Relaxed point defects in VTa3Zn4Ir4Os4 (P-43m)

Each is one defect in a periodic cell, named by the atoms that it adds and removes. Nearby atoms may have rearranged, and its site needn't be the most stable one. Unless it was free, the lattice is the bulk crystal's, which may come from another functional.

One interstitial H atom (HIr8Os8Ta6V2Zn8, net moment 1.1 μB), relaxed in r2SCAN with the lattice free:
33
Lattice="0.0018 6.149 -6.1569 -0.0001 6.1459 6.1538 6.171 -6.1466 0.0006" pbc="T T T"
Os 1.548 4.613 -4.657
Os 4.669 1.498 -4.642
Ta 0.033 3.068 -3.099
Zn 3.116 3.07 -3.1
Zn 0.04 6.132 -3.098
Os 4.692 -1.522 -1.524
Os 1.563 1.542 -1.538
Ir 4.682 1.505 -1.537
Ir 1.557 4.615 -1.534
Os 4.677 4.612 -1.535
Os 1.543 7.635 -1.52
H 1.472 -0.023 -0.82
Ta 3.123 -3.094 -0.008
Zn 3.203 -0.014 0.032
Zn 0.025 3.051 -0.011
Ta 3.122 3.06 -0.009
V 0.038 6.132 -0.018
Zn 3.121 6.131 -0.02
V 6.071 6.132 0.029
Zn 0.024 9.211 -0.012
Ir 4.69 -1.541 1.515
Ir 1.558 1.512 1.508
Os 4.704 1.495 1.501
Os 1.539 4.628 1.488
Ir 4.66 4.605 1.524
Ir 1.553 7.648 1.501
Ta 3.125 6.131 3.049
Ta 3.111 -0.014 3.06
Ta 0.03 3.047 3.054
Zn 3.116 3.045 3.053
Zn 0.03 6.13 3.063
Ir 4.67 1.513 4.61
Ir 1.57 4.548 4.602
